Relaxed crystal structures

AuSbTeO6 (C2), relaxed in r2SCAN:
{"group": "C2", "cell": {"a": 5.295, "b": 9.155, "c": 5.965, "beta": 109.35}, "sites": [["Au", "2a", 0, 0.004, 0], ["Sb", "2b", 0, 0.3238, 0.5], ["Te", "2b", 0, 0.6713, 0.5], ["O", "4c", 0.6869, 0.0005, 0.6871], ["O", "4c", 0.2745, 0.185, 0.6955], ["O", "4c", 0.2616, 0.8054, 0.6959]]}

AuAsTeO6 (C2), relaxed in r2SCAN:
{"group": "C2", "cell": {"a": 5.024, "b": 8.747, "c": 6.459, "beta": 113.46}, "sites": [["Au", "2a", 0, 0, 0], ["As", "2b", 0, 0.3339, 0.5], ["Te", "2b", 0, 0.6818, 0.5], ["O", "4c", 0.711, 1.002, 0.6719], ["O", "4c", 0.2744, 0.2003, 0.6803], ["O", "4c", 0.296, 0.8229, 0.6796]]}

PdGeTeO6 (C2), no spin, relaxed in r2SCAN:
{"group": "C2", "cell": {"a": 5.307, "b": 8.383, "c": 4.834, "beta": 102.04}, "sites": [["Pd", "2a", 0, 0.002, 0], ["Ge", "2b", 0, 0.334, 0.5], ["Te", "2b", 0, 0.6683, 0.5], ["O", "4c", 0.419, 0.9985, 0.7237], ["O", "4c", 0.8562, 0.1831, 0.7197], ["O", "4c", 0.8484, 0.8228, 0.7218]]}

AgGeTeO6 (C2), relaxed in r2SCAN:
{"group": "C2", "cell": {"a": 5.157, "b": 8.624, "c": 4.866, "beta": 96.84}, "sites": [["Ag", "2a", 0, 0.002, 0], ["Ge", "2b", 0, 0.3367, 0.5], ["Te", "2b", 0, 0.6666, 0.5], ["O", "4c", 0.3988, 0.9993, 0.7196], ["O", "4c", 0.8408, 0.1875, 0.7162], ["O", "4c", 0.8338, 0.8188, 0.7164]]}

AuGeTeO6 (C2), relaxed in r2SCAN:
{"group": "C2", "cell": {"a": 5.237, "b": 8.575, "c": 4.991, "beta": 100.14}, "sites": [["Au", "2a", 0, 0.002, 0], ["Ge", "2b", 0, 0.336, 0.5], ["Te", "2b", 0, 0.6665, 0.5], ["O", "4c", 0.4164, 0.9987, 0.718], ["O", "4c", 0.8502, 0.1868, 0.7122], ["O", "4c", 0.843, 0.8189, 0.7127]]}

CuGeTeO6 (C2), relaxed in r2SCAN:
{"group": "C2", "cell": {"a": 5.119, "b": 8.417, "c": 4.531, "beta": 95.93}, "sites": [["Cu", "2a", 0, 0.002, 0], ["Ge", "2b", 0, 0.3342, 0.5], ["Te", "2b", 0, 0.6686, 0.5], ["O", "4c", 0.381, 0.9989, 0.7287], ["O", "4c", 0.8425, 0.1802, 0.7317], ["O", "4c", 0.8359, 0.8259, 0.7329]]}

CuTiTeO6 (C2), relaxed in r2SCAN:
{"group": "C2", "cell": {"a": 5.282, "b": 8.518, "c": 4.53, "beta": 97.36}, "sites": [["Cu", "2a", 0, 0.002, 0], ["Ti", "2b", 0, 0.3362, 0.5], ["Te", "2b", 0, 0.6721, 0.5], ["O", "4c", 0.3885, 0.0042, 0.7297], ["O", "4c", 0.8357, 0.1769, 0.7349], ["O", "4c", 0.8472, 0.8282, 0.7326]]}

HgTiTeO6 (P312), relaxed in r2SCAN:
{"group": "P312", "cell": {"a": 5.196, "c": 4.901}, "sites": [["Hg", "1a", 0, 0, 0], ["Ti", "1d", "1/3", "2/3", 0.5], ["Te", "1f", "2/3", "1/3", 0.5], ["O", "6l", 0.3775, 0.0054, 0.7159]]}

HgMnTeO6 (P312), relaxed in r2SCAN:
{"group": "P312", "cell": {"a": 5.076, "c": 4.963}, "sites": [["Hg", "1a", 0, 0, 0], ["Mn", "1d", "1/3", "2/3", 0.5], ["Te", "1f", "2/3", "1/3", 0.5], ["O", "6l", 0.3715, -0.0049, 0.7124]]}

GaRhTeO6 (P42nm), relaxed in r2SCAN:
{"group": "P4_2nm", "cell": {"a": 4.577, "c": 9.144}, "sites": [["Te", "2a", 0, 0, 0], ["Ga", "2a", 0, 0, 0.3333], ["Rh", "2a", 0, 0, 0.6651], ["O", "4c", 0.3015, 0.3015, 0.9944], ["O", "4c", 0.3056, 0.3056, 0.3382], ["O", "4c", 0.3113, 0.3113, 0.6643]]}

HgTiTeO6 (Pna21), relaxed in r2SCAN:
{"group": "Pna2_1", "cell": {"a": 11.071, "b": 5.37, "c": 7.37}, "sites": [["Hg", "4a", 0.0264, 0.5373, 0.25], ["Ti", "4a", 0.1495, 0.0302, 0.9949], ["Te", "4a", 0.136, 0.024, 0.5006], ["O", "4a", 0.9839, 0.2337, 0.0405], ["O", "4a", 0.9907, 0.2223, 0.4584], ["O", "4a", 0.2254, 0.3299, 0.056], ["O", "4a", 0.2284, 0.3139, 0.4418], ["O", "4a", 0.1403, 0.917, 0.252], ["O", "4a", 0.1294, 0.1317, 0.7471]]}

HgTiTeO6 (R3), relaxed in r2SCAN:
{"group": "R3", "cell": {"a": 5.329, "c": 13.44}, "sites": [["Hg", "3a", 0, 0, 0.28], ["Ti", "3a", 0, 0, 0.5233], ["Te", "3a", 0, 0, 0.0317], ["O", "9b", 0.585, 0.0048, 0.2837], ["O", "9b", 0.4286, -0.0049, 0.7823]]}

HgMnTeO6 (Pna21), relaxed in r2SCAN:
{"group": "Pna2_1", "cell": {"a": 10.623, "b": 5.357, "c": 7.254}, "sites": [["Hg", "4a", 0.0398, 0.539, 0.25], ["Mn", "4a", 0.1395, 0.0444, 0.9985], ["Te", "4a", 0.1411, 0.0453, 0.5023], ["O", "4a", 0.9831, 0.2219, 0.0419], ["O", "4a", 0.9788, 0.22, 0.4584], ["O", "4a", 0.2163, 0.3511, 0.0614], ["O", "4a", 0.2182, 0.3568, 0.4408], ["O", "4a", 0.1465, 0.9356, 0.2491], ["O", "4a", 0.1277, 0.1565, 0.7533]]}

HgMnTeO6 (P-31c), relaxed in r2SCAN:
{"group": "P-31c", "cell": {"a": 5.077, "c": 9.919}, "sites": [["Hg", "2b", 0, 0, 0], ["Mn", "2c", "1/3", "2/3", 0.25], ["Te", "2d", "2/3", "1/3", 0.25], ["O", "12i", -0.005, 0.3715, 0.6438]]}
